Relaxed structures from a DFT study of CH3CH(CH3)NC(CH3)O adsorbed on Co(0001)

They can include metastable forms and reference structures, such as a clean host or a free molecule. Learned potentials proposed many of the starting structures, and made any amorphous part.

A slab (C5Co64H10NO, net moment 104 μB), relaxed in rev-vdW-DF2 with the first 32 atoms held:
81
Lattice="9.913 0 0 -4.9565 8.5849 0 0 0 25" pbc="T T F"
Co 0 1.431 6
Co 2.478 1.431 6
Co 4.957 1.431 6
Co 7.435 1.431 6
Co -1.239 3.577 6
Co 1.239 3.577 6
Co 3.717 3.577 6
Co 6.196 3.577 6
Co -2.478 5.723 6
Co 0 5.723 6
Co 2.478 5.723 6
Co 4.957 5.723 6
Co -3.717 7.87 6
Co -1.239 7.87 6
Co 1.239 7.87 6
Co 3.717 7.87 6
Co 1.239 0.715 8.001
Co 3.717 0.715 8.001
Co 6.196 0.715 8.001
Co 8.674 0.715 8.001
Co 0 2.862 8.001
Co 2.478 2.862 8.001
Co 4.957 2.862 8.001
Co 7.435 2.862 8.001
Co -1.239 5.008 8.001
Co 1.239 5.008 8.001
Co 3.717 5.008 8.001
Co 6.196 5.008 8.001
Co -2.478 7.154 8.001
Co 0 7.154 8.001
Co 2.478 7.154 8.001
Co 4.957 7.154 8.001
Co -0.009 1.416 10.046
Co 2.486 1.427 10.031
Co 4.965 1.428 10.034
Co -1.232 3.573 10.03
Co 1.248 3.572 10.033
Co 3.725 3.574 10.036
Co 6.2 3.57 10.031
Co -2.47 5.718 10.031
Co 0.008 5.719 10.035
Co 2.487 5.72 10.034
Co 4.963 5.736 10.045
Co -3.723 7.854 10.048
Co -1.233 7.866 10.034
Co 1.248 7.864 10.03
Co 7.46 1.414 10.05
Co 3.745 7.877 10.083
Co 1.267 0.73 11.955
Co 3.722 0.714 11.978
Co 6.175 0.708 11.961
Co 0.018 2.872 11.957
Co 2.485 2.861 11.98
Co 4.956 2.856 11.976
Co 7.429 2.875 11.963
Co -1.229 5.008 11.975
Co 1.239 5.002 11.98
Co 3.714 4.987 11.968
Co 6.21 4.991 11.963
Co -2.454 7.149 11.969
Co -0.002 7.147 11.977
Co 2.454 7.14 11.958
Co 8.663 0.728 12.107
Co 4.968 7.138 12.083
H 7.727 2.456 14.008
O 4.865 7.251 13.996
N 8.693 0.644 14.074
C 4.329 8.21 14.675
H 6.107 0.826 14.845
C 8.062 1.763 14.818
H 0.009 2.856 15.03
C 6.775 1.363 15.539
C -0.868 2.592 15.643
H 6.249 2.267 15.88
H -1.355 3.53 15.953
C 4.493 8.029 16.164
H 6.948 0.718 16.412
H 4.325 6.97 16.399
H -4.377 8.262 16.431
H -0.518 2.077 16.547
H 8.786 0.063 16.771

A slab (C5Co64H10NO, net moment 104 μB), relaxed in rev-vdW-DF2 with the first 32 atoms held:
81
Lattice="9.913 0 0 -4.9565 8.5849 0 0 0 25" pbc="T T F"
Co 0 1.431 6
Co 2.478 1.431 6
Co 4.957 1.431 6
Co 7.435 1.431 6
Co -1.239 3.577 6
Co 1.239 3.577 6
Co 3.717 3.577 6
Co 6.196 3.577 6
Co -2.478 5.723 6
Co 0 5.723 6
Co 2.478 5.723 6
Co 4.957 5.723 6
Co -3.717 7.87 6
Co -1.239 7.87 6
Co 1.239 7.87 6
Co 3.717 7.87 6
Co 1.239 0.715 8.001
Co 3.717 0.715 8.001
Co 6.196 0.715 8.001
Co 8.674 0.715 8.001
Co 0 2.862 8.001
Co 2.478 2.862 8.001
Co 4.957 2.862 8.001
Co 7.435 2.862 8.001
Co -1.239 5.008 8.001
Co 1.239 5.008 8.001
Co 3.717 5.008 8.001
Co 6.196 5.008 8.001
Co -2.478 7.154 8.001
Co 0 7.154 8.001
Co 2.478 7.154 8.001
Co 4.957 7.154 8.001
Co -0.001 1.42 10.042
Co 2.48 1.429 10.032
Co 4.96 1.428 10.033
Co 7.449 1.417 10.041
Co -1.231 3.571 10.029
Co 1.246 3.572 10.033
Co 3.72 3.576 10.032
Co 6.199 3.57 10.022
Co -2.47 5.718 10.031
Co 0.009 5.718 10.028
Co 2.486 5.728 10.042
Co -1.233 7.87 10.023
Co 1.258 7.864 10.039
Co 4.964 5.738 10.056
Co -3.726 7.856 10.058
Co 3.749 7.851 10.096
Co 1.25 0.724 11.966
Co 3.708 0.719 11.968
Co 6.148 0.742 11.96
Co 8.663 0.734 12.026
Co 0.001 2.859 11.975
Co 2.473 2.865 11.981
Co 4.949 2.868 11.968
Co 7.438 2.872 11.957
Co -1.22 4.994 11.967
Co 1.24 5.006 11.975
Co 3.716 4.994 11.964
Co 6.216 4.981 11.96
Co -2.446 7.146 11.965
Co -0.006 7.144 11.954
Co 2.452 7.152 12.022
Co 5.03 7.113 12.166
O 2.905 8.339 13.65
H -2.287 6.92 14.165
N 4.819 7.234 14.175
H 6.197 4.788 14.258
C 3.722 7.831 14.556
C -2.79 7.282 15.086
H -2.809 8.381 15.055
C 5.736 5.169 15.191
C 5.723 6.694 15.213
H 4.72 4.753 15.252
H -2.162 6.957 15.931
H 6.336 4.779 16.028
C 3.25 8.013 15.975
H 2.26 8.48 15.952
H 5.335 7.006 16.195
H 8.892 0.079 16.539
H 3.183 7.052 16.504

A slab (C5Co64H10NO, net moment 103.7 μB), relaxed in rev-vdW-DF2 with the first 32 atoms held:
81
Lattice="9.913 0 0 -4.9565 8.5849 0 0 0 25" pbc="T T F"
Co 0 1.431 6
Co 2.478 1.431 6
Co 4.957 1.431 6
Co 7.435 1.431 6
Co -1.239 3.577 6
Co 1.239 3.577 6
Co 3.717 3.577 6
Co 6.196 3.577 6
Co -2.478 5.723 6
Co 0 5.723 6
Co 2.478 5.723 6
Co 4.957 5.723 6
Co -3.717 7.87 6
Co -1.239 7.87 6
Co 1.239 7.87 6
Co 3.717 7.87 6
Co 1.239 0.715 8.001
Co 3.717 0.715 8.001
Co 6.196 0.715 8.001
Co 8.674 0.715 8.001
Co 0 2.862 8.001
Co 2.478 2.862 8.001
Co 4.957 2.862 8.001
Co 7.435 2.862 8.001
Co -1.239 5.008 8.001
Co 1.239 5.008 8.001
Co 3.717 5.008 8.001
Co 6.196 5.008 8.001
Co -2.478 7.154 8.001
Co 0 7.154 8.001
Co 2.478 7.154 8.001
Co 4.957 7.154 8.001
Co 0.009 1.426 10.034
Co 2.486 1.44 10.046
Co 4.957 1.425 10.022
Co 7.441 1.427 10.031
Co -1.227 3.574 10.036
Co -0.006 5.719 10.027
Co 2.485 5.714 10.024
Co -3.711 7.867 10.034
Co -1.242 7.859 10.03
Co 1.24 7.859 10.022
Co 3.723 7.864 10.028
Co 1.266 3.565 10.054
Co 3.733 3.566 10.082
Co 6.206 3.584 10.052
Co -2.491 5.712 10.053
Co 4.962 5.71 10.055
Co 1.187 5.037 11.949
Co 1.26 0.73 11.978
Co 3.716 0.685 11.957
Co 6.218 0.673 11.954
Co 8.692 0.709 11.973
Co 5.021 2.753 12.034
Co 7.488 2.833 11.977
Co 0.017 2.851 11.968
Co -1.241 5.007 11.974
Co 3.663 5.071 12.012
Co -2.492 7.146 11.981
Co -0.012 7.16 11.972
Co 2.48 7.17 11.958
Co 4.957 7.171 11.97
Co 2.498 2.9 12.095
Co 6.165 5.02 12.068
O 5.673 3.784 13.624
N 3.309 3.971 13.625
C 4.473 3.252 13.938
H 1.641 5.068 14.145
C 2.405 4.483 14.707
H 1.211 2.665 14.81
H 5.446 1.616 14.904
H 3.66 1.537 14.979
C 4.528 2.206 15.022
H 3.609 6.266 15.002
C 1.637 3.419 15.492
C 3.159 5.462 15.603
H 4.56 2.689 16.015
H 0.804 3.905 16.022
H 2.259 2.911 16.241
H 3.963 4.959 16.162
H 2.469 5.911 16.333

A slab (C5Co64H10NO, net moment 104.2 μB), relaxed in rev-vdW-DF2 with the first 32 atoms held:
81
Lattice="9.913 0 0 -4.9565 8.5849 0 0 0 25" pbc="T T F"
Co 0 1.431 6
Co 2.478 1.431 6
Co 4.957 1.431 6
Co 7.435 1.431 6
Co -1.239 3.577 6
Co 1.239 3.577 6
Co 3.717 3.577 6
Co 6.196 3.577 6
Co -2.478 5.723 6
Co 0 5.723 6
Co 2.478 5.723 6
Co 4.957 5.723 6
Co -3.717 7.87 6
Co -1.239 7.87 6
Co 1.239 7.87 6
Co 3.717 7.87 6
Co 1.239 0.715 8.001
Co 3.717 0.715 8.001
Co 6.196 0.715 8.001
Co 8.674 0.715 8.001
Co 0 2.862 8.001
Co 2.478 2.862 8.001
Co 4.957 2.862 8.001
Co 7.435 2.862 8.001
Co -1.239 5.008 8.001
Co 1.239 5.008 8.001
Co 3.717 5.008 8.001
Co 6.196 5.008 8.001
Co -2.478 7.154 8.001
Co 0 7.154 8.001
Co 2.478 7.154 8.001
Co 4.957 7.154 8.001
Co 0.014 1.43 10.035
Co 2.492 1.427 10.038
Co 4.974 1.42 10.048
Co 7.435 1.417 10.045
Co -1.227 3.567 10.025
Co 1.252 3.575 10.035
Co 3.727 3.572 10.035
Co 6.203 3.57 10.033
Co -2.473 5.716 10.023
Co 0.011 5.733 10.044
Co 2.489 5.728 10.046
Co 4.964 5.718 10.034
Co -3.71 7.871 10.027
Co -1.217 7.859 10.045
Co 3.717 7.861 10.045
Co 1.232 7.854 10.091
Co -1.252 4.981 11.947
Co -2.503 7.144 11.948
Co 1.261 0.715 11.979
Co 3.712 0.719 11.972
Co 6.223 0.733 12.04
Co 8.735 0.742 11.959
Co 0.016 2.871 11.978
Co 2.494 2.865 11.985
Co 4.966 2.858 11.979
Co 7.443 2.871 11.967
Co 1.247 4.993 11.969
Co 3.727 5.007 11.979
Co 6.193 4.997 11.974
Co 4.978 7.145 11.969
Co 2.516 7.158 12.04
Co -0.056 7.117 12.093
O 2.004 8.302 13.681
N 0.07 7.194 14.075
H -1.705 6.186 14.19
C 1.126 7.798 14.54
C -0.985 6.594 14.929
H 0.036 4.686 15.067
H -2.099 8.449 15.073
C -0.488 5.391 15.731
C -1.764 7.635 15.734
C 1.527 8.028 15.966
H 6.59 0.527 16.123
H 2.521 7.582 16.119
H -1.35 4.865 16.168
H -2.658 7.163 16.168
H 0.191 5.667 16.549
H -1.179 8.073 16.555
H 0.829 7.621 16.699

A slab (C5Co64H10NO, net moment 104 μB), relaxed in rev-vdW-DF2 with the first 32 atoms held:
81
Lattice="9.913 0 0 -4.9565 8.5849 0 0 0 25" pbc="T T F"
Co 0 1.431 6
Co 2.478 1.431 6
Co 4.957 1.431 6
Co 7.435 1.431 6
Co -1.239 3.577 6
Co 1.239 3.577 6
Co 3.717 3.577 6
Co 6.196 3.577 6
Co -2.478 5.723 6
Co 0 5.723 6
Co 2.478 5.723 6
Co 4.957 5.723 6
Co -3.717 7.87 6
Co -1.239 7.87 6
Co 1.239 7.87 6
Co 3.717 7.87 6
Co 1.239 0.715 8.001
Co 3.717 0.715 8.001
Co 6.196 0.715 8.001
Co 8.674 0.715 8.001
Co 0 2.862 8.001
Co 2.478 2.862 8.001
Co 4.957 2.862 8.001
Co 7.435 2.862 8.001
Co -1.239 5.008 8.001
Co 1.239 5.008 8.001
Co 3.717 5.008 8.001
Co 6.196 5.008 8.001
Co -2.478 7.154 8.001
Co 0 7.154 8.001
Co 2.478 7.154 8.001
Co 4.957 7.154 8.001
Co 0.001 1.432 10.033
Co 2.484 1.423 10.024
Co 4.967 1.427 10.034
Co 7.441 1.429 10.038
Co 1.247 3.583 10.034
Co 3.729 3.572 10.027
Co 6.205 3.573 10.035
Co -2.454 5.712 10.046
Co 2.479 5.717 10.034
Co 4.968 5.725 10.025
Co -3.717 7.871 10.02
Co -1.214 7.855 10.047
Co 3.718 7.871 10.033
Co -1.232 3.593 10.058
Co 0.018 5.716 10.094
Co 1.23 7.858 10.056
Co -2.529 7.185 11.93
Co 1.23 0.727 11.966
Co 3.727 0.727 11.959
Co 6.197 0.711 11.984
Co 8.669 0.72 11.983
Co 0 2.848 11.963
Co 2.504 2.833 11.954
Co 4.973 2.855 11.977
Co 7.44 2.866 11.986
Co 1.301 4.976 12.026
Co 3.758 5.002 11.955
Co 6.193 4.997 11.963
Co 2.493 7.164 11.963
Co 4.945 7.158 11.967
Co -1.245 5.038 12.084
Co -0.024 7.143 12.095
H -2.487 7.212 13.823
N -0.676 6.18 13.889
O 1.267 4.99 13.96
C 0.294 5.538 14.573
C -1.792 6.844 14.627
H 4.159 0.187 14.665
H 7.025 4.987 14.878
C -1.375 8.126 15.347
C -2.674 5.905 15.45
H 2.682 0.094 15.657
H -3.633 6.405 15.652
C 0.336 5.34 16.068
H -0.764 7.944 16.242
H -0.17 4.392 16.308
H 1.387 5.242 16.363
H -2.232 5.626 16.415
H -0.138 6.138 16.643
